Relaxed structures from a DFT study of these cases:
- an O vacancy with added NH near the interface of amorphous Al2O3 on amorphous InGaZnO4
- an O vacancy near the interface of amorphous Al2O3 on amorphous InGaZnO4

They can include metastable forms and reference structures, such as a clean host or a free molecule. Learned potentials proposed many of the starting structures, and made any amorphous part.

A periodic cell (Al52Ga20HIn20NO157Zn20, charge +1, net moment 1 μB), relaxed in r2SCAN:
271
Lattice="11 0 0 0 11 0 0 0 25.6374" pbc="T T T"
O 7.579 9.488 0.24
O 0.283 9.923 0.244
Ga 8.294 3.757 0.329
In 2.569 3.957 0.512
O 5.685 7.182 0.636
Zn 6.967 0.259 0.727
Zn 3.549 0.549 0.707
Ga 5.688 5.303 1.093
O 8.962 5.338 1.094
In 3.572 7.52 1.094
O 1.393 7.728 1.149
In 9.416 9.096 1.069
O 5.851 3.236 1.192
In 10.947 6.152 1.202
O 3.834 5.39 1.335
O 9.087 2.671 1.619
O 3.34 9.819 1.61
O 3.084 2.216 1.658
Zn 10.99 2.901 1.667
O 0.408 0.974 1.754
Zn 1.463 9.653 1.856
O 0.925 4.483 2.204
O 5.82 0.296 2.379
O 8.774 10.624 2.45
Ga 5.787 2.13 2.592
O 9.636 7.551 2.552
O 6.389 5.574 2.871
Zn 8.437 5.826 2.954
Ga 10.35 0.313 3.087
O 4.293 7.707 3.099
Ga 2.835 2.043 3.453
Zn 8.847 2.898 3.518
O 0.382 9.74 3.501
In 4.262 9.89 3.507
O 1.039 6.732 3.726
O 7.155 2.113 3.834
O 4.585 2.704 3.904
Zn 4.969 4.717 3.974
Ga 1.328 4.889 3.994
Ga 10.721 7.996 3.993
In 7.357 10.935 4.133
O 2.901 0.379 4.172
O 9.353 4.575 4.257
Zn 2.864 7.136 4.284
In 6.027 7.338 4.3
O 1.622 3.023 4.372
O 10.095 1.484 4.478
O 6.011 9.401 4.488
O 3.194 5.207 4.586
O 7.923 6.918 5.006
Zn 1.587 10.213 5.035
O 2.943 8.856 5.132
Ga 5.715 2.451 5.506
O 6.162 4.263 5.526
O 8.758 10.066 5.453
Zn 0.124 2.962 5.663
O 10.648 8.151 5.795
O 6.577 0.914 5.944
O 0.841 4.922 5.923
In 8.274 5.011 5.958
O 5.045 6.852 6.127
In 2.786 4.08 6.411
In 9.753 0.557 6.453
O 4.142 2.366 6.601
In 8.647 8.258 6.593
Zn 0.272 6.55 6.748
O 0.804 10.773 6.724
In 3.867 8.32 6.936
O 9.723 2.633 7.016
Zn 2.736 0.955 7.094
O 1.496 2.53 7.17
Zn 5.647 5.411 7.347
O 4.123 10.429 7.313
O 9.386 6.324 7.391
O 1.736 7.702 7.602
In 6.328 10.844 7.667
O 7.415 4.437 7.779
O 7.026 8.843 7.805
Ga 0.793 9.306 7.868
O 8.422 0.425 8.111
O 4.004 4.544 8.059
In 8.075 2.558 8.475
O 6.069 1.887 8.638
Ga 4.407 2.73 8.551
O 10.098 9.067 8.616
In 0.245 3.052 8.785
Zn 8.508 5.527 9.013
O 4.178 8.356 9.05
O 3.307 1.198 9.14
O 5.937 6.137 9.238
Ga 3.851 10.254 9.221
O 1.927 9.789 9.331
O 10.91 1.162 9.617
O 9.424 3.815 9.599
Zn 2.248 7.653 9.566
In 6.291 8.167 9.65
O 5.667 10.418 9.83
O 1.747 3.886 9.941
In 9.337 10.902 9.935
Zn 1.611 0.521 10.134
Ga 9.98 7.904 10.117
O 8.315 7.075 10.218
Ga 4.681 5.291 10.267
O 0.493 6.944 10.345
O 4.566 3.419 10.375
Zn 6.098 1.308 10.551
O 8.055 1.479 10.572
O 3.197 6.423 10.731
Ga 2.897 2.973 11.151
O 9.767 9.378 11.287
In 1.286 5.353 11.502
In 9.221 2.833 11.617
O 2.185 1.385 11.723
O 3.378 9.382 11.819
Zn 7.517 6.251 11.921
Ga 4.219 7.522 11.944
O 5.894 8.49 11.925
O 5.435 5.941 11.962
O 10.996 3.693 12.073
O 5.237 1.245 12.248
O 8.143 4.5 12.325
Zn 5.024 10.345 12.32
O 2.847 4.217 12.483
O 10.137 1.152 12.814
Ga 0.969 1.282 13.084
Ga 9.801 8.92 13.071
O 8.31 7.731 13.185
Ga 2.3 9.151 13.326
Zn 4.355 4.9 13.35
O 0.563 8.285 13.406
O 3.275 7.373 13.492
O 0.674 5.591 13.588
Ga 5.92 2.072 13.701
Ga 6.693 8.421 13.718
Al 0.057 3.989 13.799
O 7.774 2.217 13.88
O 5.881 3.884 13.958
Al 7.785 4.076 13.993
O 6.255 10.174 14.019
O 1.513 10.765 13.966
O 1.042 2.628 14.322
Al 0.7 6.959 14.599
O 9.484 9.915 14.573
O 9.54 3.941 14.748
In 9.293 1.044 14.787
O 7.463 5.605 14.93
O 3.107 9.233 15.118
O 5.75 7.587 15.195
O 4.131 5.689 15.307
Al 3.665 7.511 15.306
O 5.279 1.434 15.368
O 10.232 7.186 15.546
Al 6.149 10.906 15.611
Al 5.839 5.638 15.722
O 1.998 6.768 15.737
Al 1.927 10.411 15.707
O 3.082 3.389 15.883
Al 8.664 6.442 15.95
Al 9.843 8.917 15.998
Al 1.424 2.541 16.081
Al 2.526 5.067 16.102
O 7.774 0.3 16.212
O 0.762 4.301 16.339
O 8.21 8.182 16.346
O 2.18 0.989 16.366
O 10.473 1.956 16.378
O 0.439 9.625 16.426
Al 4.591 2.715 16.452
Al 10.049 3.745 16.54
O 5.774 4.053 16.674
O 5.531 9.726 16.747
Al 6.508 8.185 16.885
O 8.862 5.033 17.044
O 4.02 7.668 17.298
O 6.649 6.328 17.367
Al 7.206 4.392 17.636
O 7.812 2.677 17.651
O 2.715 10.12 17.713
Al 7.789 0.927 17.841
O 2.688 5.227 17.883
Al 4.221 9.324 17.854
O 4.259 1.907 17.98
O 1.47 2.571 18.133
Al 0.974 9.508 18.146
Al 2.587 1.012 18.198
H 8.691 2.86 18.166
Al 2.843 6.887 18.379
O 10.013 3.344 18.474
Al 1.34 4.325 18.618
O 1.39 7.839 18.554
O 6.371 0.387 18.689
O 9.302 0.68 18.717
Al 10.845 1.753 18.705
O 6.777 8.518 18.671
O 10.221 8.984 18.672
O 0.851 0.179 18.852
O 0.091 5.572 18.865
Al 7.204 6.86 19.131
Al 9.448 4.894 19.347
O 8.93 6.695 19.324
Al 10.725 7.301 19.276
N 7.504 4.562 19.449
Al 5.064 1.441 19.538
O 4.555 9.283 19.647
Al 9.481 10.213 19.704
O 3.3 0.805 19.936
Al 6.356 9.912 19.855
O 3.493 6.727 20.015
O 5.989 6.365 20.321
O 1.934 4.238 20.36
O 0.423 1.912 20.485
O 5.95 2.726 20.504
O 7.982 10.152 20.543
Al 0.97 0.183 20.749
Al 6.157 4.581 20.829
Al 4.871 7.723 20.794
O 2.009 9.697 20.828
O 5.54 0.284 20.945
O 9.855 4.623 21.049
O 0.124 7.367 21.002
Al 3.726 10.356 21.019
Al 2.983 5.462 21.125
O 10.43 10.375 21.129
Al 1.319 2.995 21.492
O 6.241 8.721 21.465
O 4.407 4.55 21.669
Al 1.642 8.149 21.79
Al 6.586 1.608 21.856
Al 0.106 5.735 21.916
O 3.641 8.345 22.009
O 1.884 6.302 22.217
Al 7.596 9.596 22.182
O 8.245 2.321 22.272
Al 8.832 4.165 22.433
O 7.175 4.848 22.354
O 2.718 2.423 22.487
O 1.018 0.442 22.555
O 0.576 4.008 22.702
O 3.854 10.908 22.814
Al 4.153 3.336 22.939
Al 10.608 10.236 22.912
O 6.994 0.082 23.045
O 9.068 9.063 23.023
O 9.809 5.928 23.149
O 5.604 2.349 23.167
Al 2.474 0.853 23.338
O 0.754 8.832 23.285
O 5.022 6.481 23.523
Al 4.146 7.952 23.646
Al 6.558 5.776 23.734
Al 9.282 7.45 23.805
Al 5.348 10.85 23.785
Al 8.704 1.714 23.894
O 10.005 0.533 24.205
O 9.328 3.53 24.199
O 7.576 7.17 24.215
O 5.374 9.137 24.268
Al 0.107 3.955 24.365
O 4.059 3.479 24.699
O 2.831 8.064 24.777
O 2.148 0.557 24.997
Al 1.046 8.394 25.034
Al 5.712 2.645 25.054
O 6.679 4.617 25.111
O 7.509 1.964 25.203
O 0.994 5.173 25.25
Al 6.564 8.236 25.224
O 5.205 0.815 25.28
O 10.268 7.67 25.264
O 0.584 2.593 25.371
Al 0.445 0.759 25.529

A periodic cell (Al52Ga20HIn20NO157Zn20, charge +1, net moment 1 μB), relaxed in r2SCAN:
271
Lattice="11 0 0 0 11 0 0 0 25.6374" pbc="T T T"
O 7.584 9.486 0.239
O 0.311 9.919 0.237
Ga 8.301 3.77 0.343
In 2.579 3.942 0.501
O 5.697 7.143 0.619
Zn 6.992 0.273 0.707
Zn 3.575 0.546 0.709
Ga 5.69 5.275 1.109
O 8.971 5.343 1.112
In 3.579 7.499 1.086
O 1.404 7.725 1.147
In 9.434 9.099 1.062
O 5.855 3.221 1.175
In 10.961 6.15 1.215
O 3.837 5.373 1.328
O 3.099 2.211 1.649
O 9.091 2.663 1.607
O 3.363 9.798 1.578
O 0.422 0.973 1.748
Zn 10.994 2.893 1.659
Zn 1.486 9.647 1.855
O 0.934 4.467 2.197
O 5.823 0.288 2.339
O 8.798 10.622 2.442
O 9.646 7.555 2.546
Ga 5.797 2.117 2.584
O 6.393 5.548 2.878
Zn 8.447 5.829 2.98
Ga 10.374 0.305 3.09
O 4.305 7.688 3.086
Ga 2.841 2.031 3.445
Zn 8.856 2.881 3.515
O 0.402 9.732 3.496
In 4.281 9.871 3.482
O 1.045 6.717 3.702
O 7.17 2.083 3.815
O 4.594 2.683 3.897
Zn 4.981 4.696 3.997
Ga 1.334 4.873 3.988
Ga 10.736 7.989 3.987
O 2.903 0.35 4.12
In 7.378 10.922 4.126
O 9.357 4.553 4.263
Zn 2.87 7.12 4.27
In 6.032 7.319 4.306
O 1.631 3.005 4.376
O 6.035 9.383 4.448
O 10.107 1.473 4.48
O 3.198 5.192 4.577
O 7.932 6.889 4.999
Zn 1.612 10.201 5.035
O 2.96 8.836 5.119
Ga 5.693 2.419 5.517
O 6.167 4.222 5.536
O 8.772 10.059 5.46
Zn 0.111 2.961 5.666
O 10.653 8.131 5.786
O 6.558 0.881 5.926
O 0.839 4.913 5.904
In 8.275 4.981 5.97
O 5.05 6.829 6.129
In 2.774 4.054 6.399
In 9.761 0.55 6.472
O 4.116 2.33 6.593
In 8.659 8.242 6.595
Zn 0.274 6.534 6.749
O 0.82 10.757 6.72
In 3.861 8.294 6.937
O 9.695 2.634 7.01
Zn 2.704 0.937 7.121
O 1.469 2.529 7.182
O 4.112 10.403 7.31
Zn 5.638 5.395 7.372
O 9.39 6.302 7.392
O 1.735 7.685 7.602
In 6.323 10.82 7.659
O 7.407 4.435 7.795
O 7.018 8.814 7.789
Ga 0.796 9.294 7.875
O 3.988 4.517 8.037
O 8.412 0.411 8.115
In 8.062 2.548 8.487
O 6.055 1.872 8.625
Ga 4.393 2.716 8.551
O 10.093 9.042 8.594
In 0.229 3.043 8.809
Zn 8.513 5.512 9.025
O 4.171 8.329 9.049
O 3.303 1.176 9.137
Ga 3.846 10.226 9.218
O 5.915 6.115 9.264
O 1.923 9.767 9.338
O 10.923 1.111 9.542
O 9.409 3.797 9.624
Zn 2.238 7.617 9.571
In 6.285 8.149 9.646
O 5.67 10.392 9.808
O 1.718 3.878 9.978
In 9.33 10.908 9.951
Zn 1.613 0.506 10.14
Ga 9.974 7.888 10.102
O 8.302 7.066 10.215
Ga 4.678 5.281 10.323
O 4.553 3.412 10.373
O 0.478 6.916 10.351
Zn 6.085 1.272 10.537
O 8.039 1.482 10.568
O 3.185 6.411 10.752
Ga 2.895 2.977 11.17
O 9.753 9.361 11.268
In 1.25 5.33 11.549
O 2.171 1.39 11.719
In 9.157 2.836 11.676
O 3.369 9.374 11.814
Zn 7.504 6.263 11.939
O 5.88 8.489 11.941
O 5.423 5.935 12.002
Ga 4.208 7.513 11.961
O 10.936 3.699 12.134
O 5.209 1.229 12.226
Zn 5 10.334 12.347
O 8.123 4.53 12.384
O 2.854 4.222 12.498
O 10.126 1.127 12.773
Ga 0.948 1.297 13.074
Ga 9.794 8.908 13.053
O 8.293 7.73 13.191
Ga 2.279 9.147 13.31
Zn 4.346 4.896 13.417
O 0.554 8.265 13.374
O 3.25 7.371 13.501
O 0.651 5.568 13.635
Ga 5.92 2.048 13.67
Ga 6.686 8.439 13.729
O 7.778 2.196 13.786
Al 10.992 3.985 13.878
O 1.487 10.76 13.934
O 5.866 3.847 13.987
Al 7.741 4.069 14.043
O 6.243 10.192 14.037
O 0.994 2.615 14.336
O 9.483 9.924 14.532
Al 0.686 6.967 14.598
In 9.299 1.053 14.762
O 9.469 3.885 14.818
O 7.443 5.585 15.031
O 3.085 9.24 15.107
O 5.748 7.628 15.217
O 4.126 5.714 15.334
Al 3.632 7.52 15.314
O 5.309 1.464 15.366
O 10.223 7.224 15.524
Al 6.169 10.941 15.631
O 1.972 6.775 15.746
Al 1.91 10.431 15.671
Al 5.817 5.721 15.832
O 3.062 3.408 15.854
Al 8.684 6.464 15.98
Al 9.833 8.953 15.969
Al 1.385 2.534 16.098
Al 2.476 5.064 16.113
O 7.819 0.272 16.198
O 2.214 0.999 16.311
O 8.218 8.215 16.338
O 10.507 1.878 16.404
Al 4.593 2.768 16.414
O 0.695 4.266 16.387
O 0.424 9.655 16.408
Al 9.844 3.588 16.659
O 5.738 4.12 16.753
O 5.514 9.779 16.773
Al 6.53 8.262 16.875
O 8.05 2.789 17.218
O 8.919 5.145 17.155
O 3.97 7.682 17.285
O 6.631 6.429 17.404
Al 7.29 4.338 17.574
Al 7.919 1.123 17.734
O 2.697 10.152 17.703
Al 4.182 9.329 17.831
O 4.28 1.915 17.929
O 2.593 5.231 17.885
Al 2.595 1.029 18.147
O 1.522 2.533 18.111
Al 0.95 9.553 18.125
Al 2.771 6.892 18.349
O 10.271 3.467 18.52
Al 1.125 4.32 18.489
O 1.381 7.92 18.591
O 6.5 0.553 18.659
Al 10.884 1.786 18.721
O 6.824 8.629 18.657
O 10.187 9.051 18.672
O 9.317 0.797 18.762
O 0.844 0.183 18.874
O 0.074 5.726 18.866
Al 7.213 6.967 19.098
Al 9.46 4.967 19.281
Al 10.698 7.395 19.31
Al 5.058 1.388 19.439
N 7.492 4.546 19.415
O 8.896 6.76 19.397
O 4.576 9.344 19.62
Al 9.482 10.303 19.703
Al 6.402 9.993 19.815
O 3.338 0.825 19.893
H 6.931 2.808 19.872
O 3.515 6.755 19.959
O 1.859 4.265 20.301
O 6.019 6.461 20.302
O 6.13 2.721 20.423
O 0.437 1.905 20.505
O 7.991 10.24 20.572
Al 4.858 7.785 20.749
Al 0.965 0.188 20.761
Al 6.187 4.764 20.847
O 5.562 0.352 20.899
O 2.036 9.729 20.851
O 9.845 4.661 21.006
Al 2.97 5.452 21.003
O 0.116 7.426 21.035
Al 3.731 10.395 20.995
O 10.432 10.379 21.142
O 6.234 8.773 21.437
Al 1.318 3.033 21.456
O 4.434 4.519 21.537
Al 1.659 8.161 21.788
Al 6.641 1.518 21.937
Al 0.118 5.751 21.86
O 3.651 8.329 22.005
O 1.908 6.29 22.15
Al 7.606 9.588 22.172
O 8.268 2.305 22.286
O 7.207 4.881 22.348
Al 8.886 4.221 22.43
O 2.726 2.459 22.459
O 1.031 0.444 22.57
O 0.551 4.014 22.682
O 3.873 10.931 22.784
Al 4.161 3.381 22.905
Al 10.625 10.237 22.919
O 9.072 9.068 23.027
O 6.944 0.037 23.052
O 5.625 2.41 23.096
O 9.816 5.928 23.124
Al 2.492 0.883 23.323
O 0.772 8.833 23.292
O 5.024 6.404 23.487
Al 4.146 7.875 23.629
Al 6.581 5.771 23.756
Al 9.297 7.451 23.794
Al 5.318 10.777 23.804
Al 8.777 1.768 23.919
O 10.027 0.54 24.22
O 9.349 3.556 24.206
O 7.586 7.171 24.212
O 5.354 9.076 24.277
Al 0.134 3.969 24.357
O 4.077 3.49 24.668
O 2.834 8.001 24.761
O 2.183 0.572 24.987
Al 5.728 2.647 25.02
Al 1.059 8.379 25.031
O 6.703 4.601 25.109
O 5.21 0.82 25.237
O 7.522 1.962 25.178
O 1.012 5.183 25.247
Al 6.577 8.224 25.239
O 10.277 7.665 25.258
O 0.607 2.598 25.359
Al 0.478 0.756 25.525

A periodic cell (Al52Ga20HIn20NO157Zn20, charge +1, net moment 1 μB), relaxed in r2SCAN:
271
Lattice="11 0 0 0 11 0 0 0 25.6374" pbc="T T T"
O 7.582 9.502 0.233
O 0.289 9.944 0.248
Ga 8.306 3.776 0.323
In 2.583 3.975 0.503
Zn 6.976 0.276 0.712
Zn 3.549 0.569 0.701
O 5.715 7.205 0.666
Ga 5.701 5.321 1.087
O 8.986 5.35 1.104
In 3.591 7.538 1.077
O 1.407 7.748 1.145
In 9.421 9.114 1.055
O 5.853 3.246 1.187
In 10.963 6.172 1.195
O 3.847 5.409 1.336
O 9.09 2.684 1.617
O 3.348 9.839 1.607
O 3.085 2.233 1.657
Zn 10.994 2.92 1.651
O 0.419 0.996 1.752
Zn 1.47 9.67 1.852
O 0.936 4.492 2.206
O 5.835 0.307 2.38
O 8.784 10.641 2.45
O 9.638 7.575 2.547
Ga 5.797 2.143 2.588
O 6.399 5.577 2.876
Zn 8.452 5.841 2.954
Ga 10.358 0.336 3.082
O 4.301 7.724 3.091
Ga 2.837 2.058 3.451
Zn 8.852 2.914 3.512
O 0.388 9.761 3.5
In 4.275 9.906 3.497
O 1.03 6.743 3.718
O 7.16 2.13 3.836
O 4.59 2.719 3.899
Zn 4.97 4.73 3.966
Ga 1.329 4.899 3.991
Ga 10.723 8.018 3.986
In 7.364 10.947 4.123
O 2.917 0.396 4.174
Zn 2.858 7.152 4.247
O 9.358 4.583 4.268
In 6.034 7.347 4.286
O 1.642 3.034 4.404
O 10.109 1.505 4.484
O 6.018 9.412 4.494
O 3.196 5.227 4.581
O 7.929 6.925 5.002
Zn 1.599 10.231 5.02
O 2.94 8.862 5.114
Ga 5.707 2.46 5.501
O 6.151 4.272 5.537
O 8.763 10.083 5.454
Zn 0.122 2.995 5.684
O 10.65 8.167 5.793
O 6.579 0.931 5.939
O 0.841 4.94 5.915
In 8.267 5.019 5.959
O 5.06 6.851 6.121
In 9.761 0.576 6.448
In 2.788 4.093 6.399
O 4.131 2.373 6.598
In 8.651 8.265 6.581
Zn 0.266 6.56 6.74
O 0.825 10.796 6.718
In 3.868 8.315 6.909
O 9.725 2.654 7.043
Zn 2.715 0.969 7.083
O 1.493 2.584 7.226
Zn 5.638 5.404 7.342
O 4.127 10.422 7.286
O 9.383 6.325 7.398
O 1.737 7.705 7.588
In 6.325 10.835 7.64
O 7.417 4.432 7.784
O 7.036 8.841 7.795
Ga 0.802 9.314 7.848
O 8.416 0.432 8.094
O 3.988 4.543 8.077
In 8.058 2.554 8.482
Ga 4.388 2.722 8.557
O 10.108 9.07 8.6
O 6.051 1.889 8.652
In 0.206 3.066 8.821
Zn 8.489 5.53 9.02
O 4.179 8.338 9.025
O 3.303 1.183 9.106
O 5.947 6.129 9.238
Ga 3.852 10.24 9.185
O 1.934 9.785 9.319
Zn 2.259 7.66 9.549
O 10.926 1.137 9.564
In 6.293 8.167 9.636
O 9.383 3.805 9.676
O 5.667 10.389 9.791
In 9.349 10.896 9.904
Zn 1.629 0.537 10.103
O 1.608 3.901 10.117
Ga 9.989 7.905 10.1
O 8.319 7.085 10.218
Ga 4.689 5.284 10.262
O 0.504 6.946 10.339
O 4.504 3.424 10.389
Zn 6.079 1.236 10.54
O 8.035 1.436 10.561
O 3.204 6.42 10.72
Ga 2.876 3.003 11.23
O 9.778 9.383 11.266
In 1.356 5.448 11.572
O 2.231 1.364 11.705
In 9.039 2.835 11.686
O 3.378 9.334 11.822
Zn 7.514 6.289 11.941
Ga 4.247 7.505 11.944
O 5.904 8.484 11.939
O 5.438 5.916 11.962
O 5.197 1.211 12.226
O 10.898 3.379 12.354
O 8.16 4.572 12.408
Zn 4.986 10.318 12.373
O 2.833 4.246 12.57
O 10.203 1.164 12.772
Ga 9.803 8.898 13.042
Ga 1.048 1.212 13.08
O 8.3 7.746 13.185
O 0.554 8.202 13.333
Ga 2.29 9.068 13.317
Zn 4.395 4.905 13.415
O 0.432 5.516 13.472
O 3.274 7.295 13.466
Ga 5.926 2.017 13.668
O 7.793 2.153 13.675
Ga 6.694 8.435 13.75
O 1.517 10.675 13.939
O 5.897 3.821 13.972
Al 7.756 4.053 14.049
O 6.236 10.183 14.048
Al 0.087 3.909 14.13
O 1.102 2.475 14.347
Al 0.619 6.877 14.531
O 9.53 9.959 14.502
In 9.303 1.099 14.804
O 9.432 3.713 14.835
O 7.474 5.571 15.024
O 3.113 9.175 15.091
O 5.77 7.602 15.222
O 4.162 5.679 15.346
Al 3.636 7.461 15.304
O 5.345 1.454 15.374
O 10.204 7.204 15.503
O 1.957 6.691 15.612
Al 1.965 10.379 15.698
Al 6.177 10.917 15.655
O 3.107 3.383 15.863
Al 5.856 5.699 15.854
Al 9.856 8.956 15.939
O 0.679 4.251 15.99
Al 8.662 6.47 16.031
Al 1.455 2.488 16.101
Al 2.475 5.022 16.077
O 7.835 0.254 16.199
O 2.281 0.958 16.317
O 8.234 8.245 16.322
Al 4.628 2.746 16.443
O 0.446 9.632 16.395
O 10.578 1.851 16.455
Al 9.826 3.541 16.667
O 5.783 4.095 16.761
O 5.516 9.74 16.778
Al 6.559 8.248 16.894
O 8.111 2.744 17.139
O 8.949 5.117 17.146
O 3.935 7.622 17.273
O 6.7 6.412 17.393
Al 7.331 4.26 17.604
O 2.711 10.104 17.679
Al 7.913 1.109 17.752
O 2.492 5.208 17.843
Al 4.185 9.268 17.838
O 4.302 1.911 17.95
O 1.56 2.574 18.055
Al 0.958 9.546 18.121
Al 2.64 1.016 18.159
Al 2.745 6.851 18.368
O 10.339 3.489 18.487
Al 10.908 1.773 18.647
O 1.373 7.904 18.573
O 6.498 0.55 18.656
Al 1.167 4.29 18.683
O 6.818 8.587 18.665
O 10.209 9.071 18.67
O 0.887 0.198 18.831
O 9.335 0.803 18.75
O 0.111 5.716 18.931
Al 7.226 6.923 19.134
Al 9.463 4.992 19.285
Al 10.697 7.407 19.32
N 7.572 4.38 19.423
O 8.929 6.776 19.358
Al 5.093 1.478 19.509
H 7.748 3.398 19.642
O 4.573 9.294 19.613
Al 9.483 10.311 19.698
Al 6.393 9.986 19.796
O 3.329 0.823 19.898
O 3.491 6.715 19.965
O 5.997 6.364 20.267
O 0.477 1.93 20.448
O 1.912 4.242 20.366
O 7.992 10.211 20.543
O 5.892 2.74 20.552
Al 0.997 0.209 20.731
Al 4.878 7.733 20.743
Al 6.166 4.606 20.797
O 2.046 9.733 20.848
O 5.552 0.284 20.889
O 9.843 4.674 21.012
O 0.103 7.455 21.045
Al 3.759 10.395 20.981
Al 2.971 5.473 21.096
O 10.449 10.416 21.117
O 6.259 8.716 21.433
Al 1.326 2.998 21.504
O 4.409 4.599 21.668
Al 1.653 8.18 21.793
Al 6.576 1.617 21.865
Al 0.095 5.771 21.875
O 3.658 8.303 21.991
O 1.868 6.315 22.185
Al 7.595 9.607 22.157
O 8.245 2.343 22.265
O 7.182 4.874 22.332
Al 8.853 4.208 22.416
O 1.027 0.49 22.544
O 2.738 2.451 22.494
O 0.544 4.011 22.688
O 3.875 10.923 22.79
Al 4.171 3.374 22.932
Al 10.619 10.27 22.895
O 6.97 0.087 23.023
O 9.073 9.091 23.01
O 9.81 5.942 23.138
O 5.613 2.374 23.179
Al 2.494 0.869 23.323
O 0.774 8.88 23.291
O 5.031 6.468 23.598
Al 4.156 7.939 23.633
Al 6.581 5.783 23.732
Al 9.294 7.476 23.785
Al 5.347 10.842 23.788
Al 8.72 1.749 23.887
O 10.014 0.559 24.199
O 9.329 3.555 24.202
O 7.592 7.184 24.209
O 5.373 9.133 24.265
Al 0.112 3.975 24.356
O 4.072 3.501 24.7
O 2.839 8.073 24.767
O 2.158 0.57 24.984
Al 5.717 2.65 25.049
Al 1.056 8.42 25.027
O 6.707 4.635 25.119
O 7.517 1.971 25.198
O 1.005 5.187 25.247
Al 6.573 8.241 25.217
O 5.209 0.819 25.278
O 10.281 7.689 25.25
O 0.591 2.612 25.365
Al 0.454 0.778 25.517
